Relaxed structures from a DFT study of one CO2 molecule in amorphous SiO2 with one OH group to six Si (modelled as Si36O75H6)

They can include metastable forms, forms that only their symmetry keeps from distorting, and reference structures, such as a clean host or a free molecule. Many lattices were held, and may come from another functional. Learned potentials proposed many of the starting structures, and made any amorphous part.

A cell of the film with one added CO2 (1 C, 6 H, 77 O and 36 Si atoms), relaxed in r2SCAN+rVV10:
120
Lattice="11.7475 0.0264 -0.0917 0.0264 11.8436 -0.0586 -0.0916 -0.0584 12.0127" pbc="T T T"
Si 2.761 6.469 0.076
Si 5.577 10.451 0.135
O 9.137 10.76 0.304
Si 9.98 7.425 0.361
O 1.931 7.823 0.409
O 1.958 5.158 0.537
O 9.591 5.874 0.465
O 0.484 9.997 0.452
Si 9.498 0.453 0.649
O 11.113 0.507 0.84
Si 10 4.341 0.783
O 4.216 6.652 0.765
O 4.927 9.245 0.978
O 5.95 11.751 1.011
Si 2.712 1.562 1.13
O 1.95 0.155 1.348
Si 0.533 11.296 1.404
O 11.416 4.331 1.542
O 1.755 2.759 1.601
O 8.873 3.634 1.713
Si 1.274 4.285 1.7
Si 4.752 7.835 1.736
O 10.463 8.009 1.781
O 8.879 1.001 2.046
O 4.069 1.565 1.998
O 6.61 2.25 2.119
Si 5.57 1.011 2.2
O 6.182 7.403 2.38
Si 8.176 2.396 2.512
O 7.365 9.683 2.669
O 3.604 8.031 2.869
O 0.309 10.868 2.945
O 1.731 4.966 3.086
H 7.772 10.418 3.148
Si 10.198 7.738 3.345
Si 7.18 8.234 3.358
O 5.705 0.279 3.637
O 8.613 7.518 3.598
O 10.986 6.399 3.768
O 8.324 2.565 4.129
Si 3.291 8.812 4.239
O 10.805 8.984 4.162
Si 0.323 9.963 4.281
O 4.183 10.141 4.297
O 1.716 9.113 4.393
O 2.266 2.881 4.577
Si 1.934 4.468 4.599
O 7.031 4.717 4.648
O 8.731 11.273 4.626
O 6.463 8.319 4.808
Si 4.847 11.526 4.78
O 4.943 2.704 4.968
H 5.268 3.614 4.953
O 9.714 4.529 5.058
Si 10.924 5.564 5.149
O 3.551 0.612 5.221
Si 8.278 3.817 5.178
H 6.714 5.444 5.213
O 3.199 5.189 5.292
Si 3.478 2.212 5.421
O 0.562 4.72 5.439
H 3.286 6.157 5.377
O 3.888 7.839 5.436
C 8.974 0.166 5.553
O 0.102 10.906 5.575
Si 5.444 7.887 5.968
O 5.839 11.298 6.04
O 10.709 6.636 6.334
O 9.26 0.886 6.422
O 5.9 6.412 6.473
O 8.072 3.513 6.77
O 3.063 2.509 6.971
H 0.306 3.364 6.982
O 5.548 8.933 7.174
Si 0.042 10.761 7.191
Si 6.187 10.411 7.35
O 11.431 2.95 7.483
O 5.032 4.135 7.461
O 7.783 10.248 7.498
O 1.176 9.692 7.586
O 10.361 10.214 7.587
Si 10.149 6.709 7.849
O 0.327 0.338 7.915
Si 5.689 5.554 7.851
O 9.049 7.925 7.943
Si 3.631 3.572 8.029
Si 8.305 4.223 8.22
O 9.544 5.253 8.207
O 2.292 7.431 8.21
Si 9.047 9.534 8.219
O 2.618 4.824 8.265
Si 0.068 1.764 8.623
O 7.067 5.22 8.576
Si 1.98 8.924 8.734
O 5.545 11.087 8.667
O 4.675 6.391 8.777
O 11.394 7.015 8.813
Si 3.058 6.229 8.939
O 3.425 9.599 8.951
O 3.154 0.334 9.296
O 8.425 3.102 9.384
O 10.572 1.627 9.543
O 1.339 2.161 9.544
O 3.868 2.852 9.456
Si 4.152 10.923 9.481
H 11.224 7.152 9.764
O 8.965 9.825 9.81
Si 2.821 1.742 10.004
O 1.188 9.007 10.144
Si 9.471 2.403 10.409
O 2.774 6.272 10.504
O 4.382 10.838 11.065
Si 8.344 9.665 11.295
O 6.76 9.895 11.295
O 8.844 1.297 11.427
O 10.094 3.549 11.369
O 11.15 7.684 11.38
O 2.982 1.685 11.591
Si 0.728 8.621 11.632
O 8.607 8.155 11.815

A cell of the film with one added CO2 (1 C, 6 H, 77 O and 36 Si atoms), relaxed in r2SCAN+rVV10:
120
Lattice="11.7475 0.0264 -0.0917 0.0264 11.8436 -0.0586 -0.0916 -0.0584 12.0127" pbc="T T T"
C 5.838 4.276 -0.023
Si 2.786 6.519 0.073
Si 5.612 10.477 0.102
O 4.758 3.934 0.263
O 9.131 10.764 0.274
Si 10.015 7.438 0.39
O 1.989 7.896 0.386
O 0.491 10.034 0.427
O 9.642 5.889 0.548
O 1.951 5.25 0.577
Si 9.484 0.45 0.661
O 4.262 6.728 0.724
O 11.099 0.519 0.846
Si 10.029 4.344 0.83
O 4.945 9.331 1.017
O 6.049 11.771 0.968
Si 2.73 1.566 1.118
O 1.93 0.191 1.39
Si 0.522 11.313 1.408
O 1.853 2.817 1.592
O 11.456 4.301 1.57
Si 1.314 4.321 1.719
Si 4.768 7.895 1.731
O 8.918 3.619 1.768
O 10.483 8.07 1.796
O 4.103 1.509 1.962
O 8.872 0.974 2.07
O 6.633 2.258 2.145
Si 5.61 1.001 2.171
O 6.199 7.476 2.375
Si 8.21 2.378 2.55
O 7.509 9.774 2.843
O 3.603 8.035 2.852
O 0.29 10.853 2.936
O 1.757 4.994 3.114
H 7.01 10.563 3.106
Si 10.194 7.775 3.352
Si 7.189 8.29 3.385
O 5.739 0.185 3.58
O 8.605 7.533 3.565
O 10.98 6.428 3.767
O 8.344 2.545 4.162
Si 3.271 8.802 4.226
O 10.782 9.007 4.201
Si 0.313 9.972 4.284
O 4.17 10.129 4.282
O 1.698 9.098 4.372
O 2.266 2.886 4.578
Si 1.912 4.466 4.621
O 6.962 4.635 4.71
O 6.444 8.321 4.819
Si 4.842 11.512 4.754
O 4.956 2.685 4.909
H 5.371 3.562 4.92
O 9.642 4.606 5.053
Si 10.901 5.58 5.139
O 3.559 0.619 5.156
Si 8.268 3.791 5.205
H 6.673 5.403 5.235
Si 3.497 2.216 5.391
O 0.504 4.673 5.412
O 3.142 5.191 5.37
H 3.245 6.16 5.417
O 3.866 7.832 5.425
O 0.147 10.924 5.574
Si 5.418 7.885 5.969
O 5.83 11.284 6.011
O 10.744 6.641 6.342
O 5.877 6.41 6.47
O 8.124 3.453 6.795
H 0.202 3.318 6.938
O 3.106 2.491 6.95
O 5.518 8.936 7.17
Si 0.043 10.755 7.181
Si 6.184 10.409 7.328
O 11.357 2.914 7.478
O 5.054 4.119 7.463
O 7.772 10.229 7.488
O 1.192 9.696 7.58
O 10.362 10.201 7.56
Si 5.7 5.544 7.846
Si 10.164 6.709 7.85
O 0.294 0.328 7.934
O 9.051 7.913 7.926
Si 3.651 3.552 8.023
Si 8.335 4.212 8.226
O 9.57 5.245 8.201
O 2.306 7.42 8.21
Si 9.048 9.524 8.191
O 2.64 4.803 8.277
O 7.094 5.219 8.541
Si 0.048 1.758 8.631
O 5.535 11.1 8.636
Si 1.985 8.916 8.728
O 4.692 6.367 8.794
O 11.397 7.024 8.826
Si 3.071 6.215 8.942
O 3.435 9.576 8.976
O 3.126 0.31 9.265
O 3.887 2.815 9.445
O 8.444 3.108 9.403
O 1.35 2.184 9.493
Si 4.152 10.923 9.461
O 10.589 1.636 9.6
H 11.229 7.156 9.777
O 8.978 9.81 9.787
Si 2.812 1.721 9.977
O 1.173 9.016 10.124
Si 9.477 2.423 10.449
O 2.784 6.266 10.507
O 4.415 10.878 11.046
Si 8.363 9.649 11.272
O 6.77 9.853 11.272
O 10.097 3.574 11.401
O 11.188 7.679 11.408
O 8.829 1.325 11.46
O 2.941 1.624 11.562
Si 0.744 8.65 11.624
O 6.821 4.56 11.689
O 8.643 8.148 11.81

A cell of the film with one added CO2 (1 C, 6 H, 77 O and 36 Si atoms), relaxed in r2SCAN+rVV10:
120
Lattice="11.7475 0.0264 -0.0917 0.0264 11.8436 -0.0586 -0.0916 -0.0584 12.0127" pbc="T T T"
Si 2.794 6.416 0.09
Si 5.589 10.43 0.122
O 9.127 10.758 0.271
Si 9.972 7.426 0.363
O 1.941 7.751 0.438
O 2.011 5.086 0.538
O 9.591 5.875 0.503
O 0.517 9.943 0.505
Si 9.523 0.434 0.651
O 11.14 0.465 0.824
Si 10.02 4.343 0.796
O 4.243 6.618 0.79
O 4.938 9.216 0.956
Si 2.718 1.563 1.125
O 6.011 11.667 1.066
O 1.981 0.139 1.3
Si 0.568 11.276 1.406
O 11.437 4.329 1.556
O 1.768 2.731 1.683
O 8.891 3.607 1.704
Si 1.296 4.266 1.722
Si 4.763 7.82 1.744
O 10.42 8.054 1.773
O 4.11 1.536 1.942
O 8.922 0.979 2.057
O 6.646 2.204 2.136
Si 5.597 0.973 2.195
O 6.191 7.436 2.418
Si 8.22 2.368 2.526
O 7.489 9.753 2.822
O 3.606 8.026 2.865
O 0.371 10.896 2.961
O 1.744 4.989 3.09
H 6.99 10.543 3.078
Si 10.175 7.793 3.341
Si 7.174 8.283 3.405
O 5.705 0.209 3.631
O 8.596 7.54 3.605
O 10.987 6.462 3.758
O 8.368 2.567 4.134
O 10.772 9.048 4.148
Si 3.266 8.792 4.235
Si 0.33 9.975 4.283
O 4.134 10.139 4.294
O 1.688 9.062 4.382
O 2.242 2.902 4.588
Si 1.911 4.488 4.608
O 6.963 4.63 4.724
O 6.432 8.364 4.839
Si 4.8 11.519 4.785
O 4.932 2.689 4.909
H 5.355 3.562 4.929
O 9.651 4.632 5.035
Si 10.905 5.614 5.129
O 3.513 0.629 5.172
Si 8.286 3.8 5.192
H 6.677 5.402 5.244
O 3.159 5.204 5.331
Si 3.472 2.228 5.396
O 0.513 4.72 5.41
H 3.261 6.171 5.409
O 3.867 7.836 5.442
O 0.165 10.906 5.585
Si 5.416 7.903 5.99
O 5.77 11.297 6.055
O 10.736 6.676 6.33
O 5.893 6.428 6.472
O 8.166 3.452 6.786
H 0.229 3.349 6.906
O 3.095 2.512 6.957
O 5.5 8.943 7.202
Si 0.037 10.762 7.191
O 11.381 2.923 7.428
Si 6.155 10.421 7.362
O 5.062 4.135 7.455
O 7.747 10.244 7.485
O 1.144 9.683 7.64
O 10.333 10.254 7.552
Si 5.715 5.557 7.846
Si 10.167 6.738 7.841
O 0.33 0.341 7.916
O 9.051 7.939 7.921
Si 3.643 3.596 8.002
Si 8.36 4.222 8.213
O 2.641 4.855 8.234
O 9.59 5.265 8.195
O 2.337 7.453 8.242
Si 9.031 9.552 8.184
O 7.115 5.222 8.523
Si 0.065 1.777 8.592
O 5.536 11.116 8.681
O 4.713 6.381 8.797
O 11.402 7.061 8.813
Si 1.985 8.935 8.772
Si 3.094 6.235 8.951
O 3.412 9.648 8.982
O 3.146 0.375 9.326
O 3.857 2.896 9.445
O 8.451 3.132 9.413
O 10.588 1.643 9.536
O 1.338 2.22 9.486
Si 4.149 10.968 9.506
H 11.229 7.176 9.766
O 8.965 9.839 9.779
Si 2.802 1.795 9.995
O 1.219 8.98 10.195
Si 9.509 2.421 10.425
O 2.809 6.236 10.517
O 5.981 1.815 11.038
O 4.386 10.883 11.093
C 5.975 2.976 11.179
O 5.977 4.134 11.333
Si 8.346 9.661 11.259
O 6.756 9.872 11.261
O 8.893 1.319 11.447
O 10.137 3.573 11.372
O 11.164 7.653 11.401
O 2.926 1.783 11.586
Si 0.75 8.574 11.671
O 8.615 8.147 11.769

A cell of the film with one added CO2 (1 C, 6 H, 77 O and 36 Si atoms), relaxed in r2SCAN+rVV10:
120
Lattice="11.7475 0.0264 -0.0917 0.0264 11.8436 -0.0586 -0.0916 -0.0584 12.0127" pbc="T T T"
Si 2.792 6.462 0.078
Si 5.593 10.426 0.123
O 9.157 10.776 0.281
Si 10.027 7.443 0.402
O 2.011 7.849 0.384
O 1.937 5.183 0.534
O 9.593 5.902 0.54
O 0.511 9.992 0.466
Si 9.52 0.457 0.662
O 11.137 0.506 0.842
Si 9.996 4.354 0.817
O 4.233 6.613 0.809
O 4.95 9.236 0.997
O 5.969 11.727 1.004
Si 2.738 1.573 1.122
O 1.971 0.168 1.325
Si 0.559 11.301 1.405
O 1.792 2.778 1.595
O 11.422 4.319 1.559
O 8.887 3.624 1.746
Si 1.28 4.295 1.702
Si 4.762 7.825 1.754
O 10.501 8.057 1.809
O 4.091 1.55 2.001
O 8.911 0.986 2.067
Si 5.587 0.987 2.196
O 6.636 2.213 2.163
O 6.199 7.419 2.401
Si 8.208 2.373 2.54
O 7.468 9.754 2.796
O 3.603 8.013 2.875
O 0.355 10.876 2.949
O 1.738 4.982 3.085
H 6.983 10.542 3.088
Si 10.199 7.793 3.367
Si 7.182 8.279 3.382
O 5.714 0.173 3.606
O 8.611 7.549 3.575
O 10.991 6.457 3.796
O 8.371 2.547 4.15
Si 3.267 8.782 4.245
O 10.778 9.047 4.191
Si 0.331 9.985 4.293
O 4.152 10.115 4.301
O 1.693 9.074 4.393
O 2.25 2.88 4.556
Si 1.902 4.463 4.597
O 6.958 4.614 4.688
O 6.44 8.347 4.816
Si 4.815 11.501 4.775
O 4.934 2.66 4.912
H 5.35 3.537 4.919
O 9.636 4.629 5.056
O 3.522 0.604 5.159
Si 8.273 3.791 5.189
H 6.672 5.394 5.197
Si 10.905 5.59 5.154
O 3.141 5.185 5.333
Si 3.467 2.203 5.382
O 0.504 4.675 5.404
H 3.247 6.152 5.398
O 3.872 7.816 5.444
O 0.165 10.937 5.582
Si 5.431 7.881 5.971
O 5.789 11.282 6.044
O 5.918 6.403 6.438
O 10.759 6.639 6.369
O 8.125 3.443 6.778
O 3.063 2.484 6.938
H 0.254 3.32 6.953
O 5.529 8.918 7.183
Si 0.041 10.769 7.189
Si 6.172 10.4 7.348
O 5.02 4.115 7.398
O 11.406 2.932 7.5
O 7.763 10.237 7.487
O 1.153 9.674 7.594
O 10.344 10.245 7.556
Si 5.685 5.526 7.797
O 0.323 0.334 7.947
Si 10.156 6.712 7.867
O 9.064 7.934 7.933
Si 3.632 3.548 7.996
Si 8.319 4.195 8.213
O 9.528 5.258 8.2
O 2.269 7.405 8.236
Si 9.044 9.547 8.194
O 2.616 4.792 8.271
O 7.051 5.17 8.539
Si 0.079 1.765 8.649
O 4.669 6.368 8.712
Si 1.966 8.909 8.736
O 5.535 11.075 8.668
Si 3.063 6.201 8.932
O 11.381 6.995 8.861
O 3.414 9.582 8.942
O 3.144 0.312 9.317
O 3.904 2.822 9.415
O 8.445 3.094 9.389
O 1.369 2.177 9.538
Si 4.145 10.9 9.481
O 10.605 1.649 9.599
H 11.214 7.131 9.812
O 8.974 9.836 9.789
Si 2.847 1.74 9.999
O 1.18 9.011 10.147
Si 9.483 2.427 10.44
O 2.855 6.233 10.513
O 6.375 6.817 11.047
O 4.385 10.801 11.065
Si 8.373 9.673 11.279
O 6.784 9.88 11.297
O 10.078 3.602 11.381
C 6.525 5.704 11.365
O 11.214 7.643 11.429
O 8.861 1.327 11.461
O 3.023 1.711 11.587
Si 0.765 8.62 11.643
O 6.671 4.587 11.68
O 8.683 8.181 11.817

A cell of the film with one added CO2 (1 C, 6 H, 77 O and 36 Si atoms), relaxed in r2SCAN+rVV10:
120
Lattice="11.7475 0.0264 -0.0917 0.0264 11.8436 -0.0586 -0.0916 -0.0584 12.0127" pbc="T T T"
Si 2.797 6.369 0.06
Si 5.508 10.47 0.054
Si 9.902 7.412 0.221
O 9.178 10.66 0.208
O 9.538 5.849 0.258
O 1.832 7.638 0.342
Si 9.54 0.363 0.503
O 2.141 5.003 0.58
O 0.555 9.884 0.597
O 11.146 0.425 0.742
Si 9.937 4.338 0.675
O 4.23 6.668 0.754
O 4.916 9.256 0.915
O 5.806 11.766 0.968
Si 2.659 1.603 1.139
O 1.988 0.138 1.242
O 11.38 4.395 1.38
Si 0.577 11.279 1.395
O 8.816 3.665 1.647
O 1.599 2.687 1.667
Si 1.223 4.251 1.669
Si 4.733 7.869 1.707
O 10.352 7.938 1.668
O 8.871 1.015 1.826
O 4.004 1.627 2.034
O 6.582 2.194 2.108
Si 5.485 1.011 2.192
Si 8.173 2.366 2.4
O 6.149 7.469 2.384
O 3.562 8.115 2.798
O 7.391 9.788 2.91
O 0.364 10.999 2.975
O 1.588 4.944 3.068
Si 10.125 7.77 3.25
H 6.866 10.554 3.191
Si 7.118 8.279 3.411
O 5.586 0.199 3.607
O 8.549 7.545 3.552
O 10.959 6.476 3.726
O 8.368 2.502 4.008
O 10.7 9.081 3.979
Si 3.179 8.805 4.195
Si 0.264 9.981 4.226
O 1.594 9.031 4.296
O 3.987 10.182 4.365
O 2.235 2.881 4.572
Si 1.89 4.466 4.567
O 7.08 4.643 4.681
O 6.364 8.248 4.843
Si 4.74 11.532 4.825
H 5.276 3.65 4.893
O 9.772 4.481 4.899
O 4.936 2.749 4.984
Si 8.365 3.723 5.076
O 3.225 5.161 5.144
Si 10.909 5.591 5.073
H 6.798 5.382 5.244
H 3.26 6.116 5.331
O 3.76 7.777 5.348
O 3.553 0.699 5.371
Si 3.462 2.313 5.471
O 0.569 4.814 5.451
O 0.091 10.791 5.612
Si 5.287 7.802 5.945
O 5.793 11.209 6.009
O 10.558 6.62 6.268
O 5.728 6.337 6.481
O 8.286 3.317 6.658
H 0.36 2.926 6.916
O 3.044 2.778 6.983
O 0.176 1.993 7.064
O 5.293 8.87 7.136
Si 11.643 10.405 7.072
O 10.208 9.741 7.335
O 7.671 9.905 7.348
Si 6.112 10.259 7.279
O 1.042 9.303 7.534
O 5.145 4.081 7.73
Si 10.14 6.576 7.824
Si 5.831 5.532 7.906
Si 3.561 3.89 8.012
O 2.944 5.404 7.953
Si 8.45 4.076 8.086
O 8.91 7.622 8.094
Si 8.913 9.257 8.139
O 9.779 5.014 8.161
O 0.035 11.603 8.185
O 7.334 5.224 8.295
Si 0.175 1.329 8.531
O 0.656 4.187 8.61
O 2.985 7.949 8.572
O 11.424 7.014 8.698
O 2.975 10.536 8.74
O 5.631 10.929 8.654
Si 2.039 9.222 8.788
O 5.08 6.416 9.035
Si 3.45 6.507 9.038
O 8.387 2.987 9.28
O 4.047 0.986 9.424
O 10.696 1.855 9.354
Si 4.252 11.239 9.422
O 1.468 1.522 9.476
O 3.285 3.426 9.536
H 11.247 7.278 9.623
C 0.418 4.655 9.651
O 8.872 9.771 9.68
Si 2.907 1.944 10.035
O 1.262 9.106 10.206
Si 9.484 2.322 10.276
O 2.891 6.168 10.49
O 0.186 5.09 10.705
O 4.298 10.76 10.96
O 8.947 1.085 11.174
Si 8.296 9.637 11.19
O 9.966 3.429 11.333
O 11.064 7.797 11.263
O 6.733 9.978 11.254
O 2.949 1.889 11.632
Si 0.718 8.591 11.632
O 8.499 8.112 11.69

A cell of the film with one added CO2 (1 C, 6 H, 77 O and 36 Si atoms), relaxed in r2SCAN+rVV10:
120
Lattice="11.7475 0.0264 -0.0917 0.0264 11.8436 -0.0586 -0.0916 -0.0584 12.0127" pbc="T T T"
Si 2.723 6.388 0.143
Si 5.471 10.437 0.13
O 9.256 10.829 0.106
Si 9.907 7.592 0.309
O 1.878 5.042 0.404
O 9.606 6.022 0.431
Si 9.68 0.5 0.489
O 1.838 7.7 0.461
Si 9.934 4.455 0.636
O 0.623 9.954 0.734
O 11.259 0.5 0.841
O 4.948 9.105 0.856
O 4.1 6.55 0.987
O 5.634 11.704 1.118
O 2.099 0.182 1.324
Si 2.773 1.649 1.275
O 8.729 3.717 1.441
O 11.313 4.316 1.467
Si 0.675 11.358 1.516
O 1.631 2.715 1.638
Si 1.176 4.256 1.62
O 10.27 8.249 1.727
O 8.943 1.118 1.796
Si 4.678 7.829 1.799
O 6.6 2.154 2.106
Si 5.489 1.002 2.318
O 4.018 1.673 2.304
Si 8.183 2.453 2.322
O 6.081 7.435 2.514
O 1.718 4.999 2.939
O 3.523 8.254 2.856
O 7.196 9.809 2.988
O 0.462 11.141 3.112
Si 10.084 8.028 3.305
H 6.731 10.591 3.329
Si 7.038 8.295 3.515
O 8.532 7.695 3.629
O 5.67 0.222 3.746
O 10.969 6.745 3.718
O 8.41 2.745 3.906
O 10.659 9.32 4.072
Si 3.146 8.885 4.282
O 1.565 9.132 4.434
Si 0.274 10.143 4.378
Si 1.846 4.532 4.474
O 3.971 10.249 4.473
O 2.256 2.96 4.551
O 6.886 4.755 4.56
H 5.397 3.736 4.748
O 4.99 2.875 4.948
O 9.523 4.913 4.881
Si 4.753 11.581 4.928
Si 8.247 3.946 4.988
Si 10.856 5.791 5.01
O 6.335 8.181 4.969
O 0.401 4.806 5.137
O 3.069 5.261 5.215
H 6.57 5.431 5.186
O 3.603 0.817 5.39
Si 3.528 2.435 5.413
H 3.115 6.224 5.361
O 3.712 7.8 5.391
O 0.112 10.925 5.793
Si 5.218 7.755 6.04
O 5.754 11.219 6.139
O 10.795 6.721 6.333
O 10.777 2.734 6.409
O 8.1 3.5 6.552
O 5.612 6.268 6.583
O 3.121 2.859 6.948
C 11.557 3.357 7.016
O 5.204 8.844 7.213
Si 11.568 10.444 7.223
O 10.126 9.754 7.264
H 1.933 1.895 7.431
O 7.603 9.77 7.354
Si 6.068 10.204 7.357
O 1.169 1.31 7.592
O 0.562 3.975 7.728
O 0.967 9.336 7.659
Si 10.272 6.581 7.862
Si 8.434 4.133 8.013
O 9.768 5.041 8.013
Si 5.783 5.516 8.047
O 5.077 4.057 8.059
O 2.888 5.384 8.108
Si 8.895 9.231 8.144
Si 3.467 3.87 8.152
O 9.027 7.608 8.156
O 7.301 5.223 8.41
O 11.517 11.473 8.485
O 2.915 7.946 8.582
O 2.987 10.535 8.762
O 5.647 10.875 8.752
O 11.505 6.875 8.857
Si 2.021 9.241 8.861
Si 0.431 1.02 8.985
O 8.582 2.97 9.133
Si 3.416 6.542 9.116
O 5.051 6.488 9.111
O 11.014 2.073 9.35
O 4.066 0.966 9.511
O 2.921 3.24 9.537
Si 4.257 11.209 9.49
O 8.819 9.829 9.652
H 11.294 7.148 9.768
O 1.503 1.039 10.21
Si 9.725 2.523 10.202
Si 2.932 1.813 10.289
O 1.322 9.17 10.32
O 2.939 6.28 10.599
O 4.266 10.717 11.024
O 9.247 1.316 11.174
O 10.059 3.775 11.172
Si 8.306 9.765 11.186
O 6.754 10.123 11.348
O 11.099 7.893 11.364
O 8.512 8.244 11.706
Si 0.756 8.677 11.742
O 3.303 1.96 11.842

A cell of the film (6 H, 75 O and 36 Si atoms), relaxed in r2SCAN+rVV10:
117
Lattice="11.7475 0.0264 -0.0917 0.0264 11.8436 -0.0586 -0.0916 -0.0584 12.0127" pbc="T T T"
Si 2.696 6.476 0.038
Si 5.486 10.44 0.119
Si 9.967 7.406 0.239
O 9.593 5.842 0.307
O 9.135 10.735 0.282
O 1.882 7.838 0.378
O 0.436 10.012 0.432
O 1.859 5.171 0.467
Si 9.475 0.433 0.63
Si 9.97 4.322 0.731
O 11.087 0.524 0.826
O 4.141 6.636 0.761
O 4.857 9.233 0.968
O 5.775 11.747 1.027
O 1.949 0.192 1.193
Si 2.728 1.607 1.177
Si 0.539 11.332 1.345
O 1.683 2.762 1.558
O 8.795 3.626 1.621
O 11.351 4.351 1.563
Si 1.214 4.295 1.653
Si 4.683 7.823 1.726
O 10.431 7.946 1.679
O 8.837 0.995 2.009
O 3.978 1.551 2.202
O 6.555 2.192 2.187
Si 5.487 0.978 2.274
O 6.115 7.412 2.373
Si 8.146 2.389 2.48
O 3.538 8.052 2.85
O 7.351 9.729 2.897
O 0.396 10.918 2.901
O 1.75 4.946 3.021
Si 10.142 7.758 3.249
H 6.856 10.502 3.213
Si 7.103 8.214 3.393
O 8.557 7.511 3.495
O 5.647 0.151 3.675
O 10.984 6.475 3.744
O 10.699 9.067 4
O 8.365 2.606 4.076
Si 3.187 8.771 4.24
Si 0.267 9.971 4.199
O 1.606 9.041 4.36
O 4.039 10.126 4.391
O 2.295 2.835 4.541
Si 1.948 4.423 4.526
O 7.014 4.689 4.726
O 6.38 8.163 4.844
Si 4.778 11.477 4.872
H 5.305 3.599 4.968
O 9.709 4.613 5.012
O 4.97 2.697 5.077
Si 10.963 5.597 5.097
Si 8.32 3.819 5.156
O 3.239 5.117 5.195
O 0.571 4.699 5.338
H 6.679 5.39 5.314
O 3.571 0.638 5.388
H 3.277 6.078 5.352
O 3.773 7.745 5.394
Si 3.48 2.251 5.49
O 0.046 10.888 5.505
Si 5.309 7.764 5.972
O 5.818 11.169 6.068
O 10.828 6.634 6.325
O 5.736 6.298 6.522
O 8.228 3.426 6.742
O 2.971 2.68 6.993
Si 11.687 10.754 7.015
H 0.646 3.08 7.161
O 5.354 8.828 7.167
Si 6.173 10.216 7.328
O 7.733 9.867 7.379
O 0.956 9.552 7.538
O 10.231 10.319 7.538
O 5.024 4.064 7.729
O 0.318 0.297 7.808
Si 10.374 6.623 7.875
O 0.218 2.96 8.017
Si 3.453 3.808 8.038
O 2.703 5.253 7.99
Si 5.728 5.497 7.958
O 9.326 7.856 8.11
Si 8.436 4.181 8.174
O 9.703 5.177 8.18
Si 9.055 9.456 8.21
O 2.745 7.85 8.336
O 7.207 5.206 8.469
Si 1.994 9.216 8.71
O 3.083 10.402 8.716
O 5.701 10.886 8.71
Si 0.235 1.552 8.809
O 11.694 6.798 8.783
O 4.851 6.386 8.982
Si 3.212 6.458 8.956
O 8.517 3.066 9.347
O 4.009 0.909 9.402
Si 4.291 11.172 9.439
O 10.628 1.521 9.583
O 3.241 3.34 9.567
H 11.515 6.964 9.726
O 8.858 9.879 9.764
O 1.447 1.425 9.878
O 1.253 9.121 10.144
Si 2.966 1.875 10.161
Si 9.517 2.34 10.397
O 2.725 6.309 10.463
O 4.312 10.735 10.99
O 11.139 7.725 11.27
Si 8.303 9.672 11.267
O 8.818 1.264 11.396
O 10.156 3.47 11.364
O 6.724 9.919 11.358
Si 0.71 8.663 11.585
O 3.257 1.853 11.736
O 8.583 8.143 11.723

A cell of the film with one added CO2 (1 C, 6 H, 77 O and 36 Si atoms), relaxed in r2SCAN+rVV10:
120
Lattice="12.1212 -0.1404 -0.359 -0.1419 11.7578 -0.3131 -0.3611 -0.3112 11.8695" pbc="T T T"
O 7.941 0.941 -0.203
O 9.26 9.58 -0.198
O 0.427 0.042 0.022
Si 1.939 0.586 0.183
Si 7.615 4.341 0.209
O 10.496 1.382 0.302
O 8.807 3.327 0.596
O 7.945 5.867 0.59
O 1.782 2.105 0.699
Si 8.986 1.723 0.75
Si 2.229 3.647 0.765
O 6.284 3.779 0.915
O 2.54 11.361 0.929
O 3.449 7.619 1.162
Si 9.749 9.26 1.309
O 11.364 9.264 1.339
O 3.724 3.613 1.353
O 1.282 4.583 1.685
O 9.353 7.762 1.767
Si 5.108 4.163 1.934
Si 8.029 6.848 1.878
O 6.813 7.935 1.894
O 5.038 5.76 2.069
O 8.81 1.233 2.274
O 0.446 7.068 2.277
O 9.118 10.371 2.292
Si 2.101 10.951 2.447
Si 3.961 6.885 2.501
O 1.633 9.412 2.626
Si 0.227 8.614 2.708
Si 1.207 5.743 2.815
O 5.76 10.212 2.781
O 1.021 0.18 3.134
Si 6.13 8.686 3.149
O 8.046 5.856 3.154
Si 9.267 0.071 3.317
O 2.711 6.192 3.255
O 5.441 3.502 3.351
O 3.342 11.142 3.44
O 4.73 7.913 3.488
O 5.613 0.927 3.815
O 11.674 8.527 3.82
Si 4.91 11.181 3.765
O 10.767 0.342 3.861
O 0.341 2.542 4.073
O 0.41 5.169 4.09
H 8 6.143 4.074
Si 0.181 0.948 4.263
O 3.318 2.296 4.257
Si 4.94 2.325 4.309
O 7.139 8.669 4.403
H 7.459 0.633 4.453
O 8.249 0.081 4.573
H 2.85 1.864 4.986
Si 0.222 3.861 5.002
O 10.854 3.677 5.3
Si 11.161 8.687 5.332
O 5.034 10.742 5.319
O 9.565 9.015 5.399
O 0.835 0.584 5.707
Si 8.026 8.637 5.74
O 5.489 2.576 5.799
O 2.582 8.607 5.822
H 5.894 10.633 5.754
O 11.46 7.318 6.138
O 1.34 3.9 6.175
C 3.64 8.254 6.168
O 7.954 7.098 6.252
O -0.138 10.019 6.388
O 4.547 4.974 6.529
O 4.689 7.889 6.535
Si 0.375 11.494 6.735
Si 10.376 4.006 6.808
O 8.926 4.721 6.83
H 5.087 5.712 6.84
O 7.353 9.643 6.842
Si 4.818 3.445 6.978
O 3.372 2.765 7.342
O 11.502 5.014 7.427
O 11.462 0.313 7.543
Si 8.462 6.153 7.47
Si 1.936 3.486 7.617
Si 11.324 6.611 7.587
O 1.74 11.513 7.608
O 10.365 2.688 7.735
O 9.8 6.819 8.124
O 5.855 3.344 8.207
Si 11.546 1.74 8.3
O 0.887 2.505 8.36
O 7.236 6.021 8.494
Si 7.196 9.774 8.463
O 2.259 4.706 8.644
O 3.531 10.165 8.921
O 7.061 11.342 8.913
O 0.29 7.304 8.986
O 5.867 9.03 9.035
Si 2.098 10.886 9.049
O 8.497 9.052 9.096
H 7.258 5.38 9.226
O 0.911 9.833 9.35
Si 5.66 3.18 9.789
O 11.346 1.523 9.883
Si 4.679 9.657 9.949
O 9.858 11.03 9.92
Si 2.874 4.693 10.141
Si 0.347 8.509 10.065
O 5.69 1.614 10.164
O 4.269 3.87 10.219
O 10.952 8.617 10.19
Si 9.58 9.465 10.218
Si 6.493 0.265 10.539
O 6.926 3.967 10.475
O 2.298 0.199 10.593
O 3.139 6.207 10.611
O 5.296 10.916 10.777
Si 10.914 0.386 10.946
O 4.016 8.616 10.973
O 1.839 3.967 11.146
O 1.381 8.093 11.239
Si 2.901 7.556 11.458
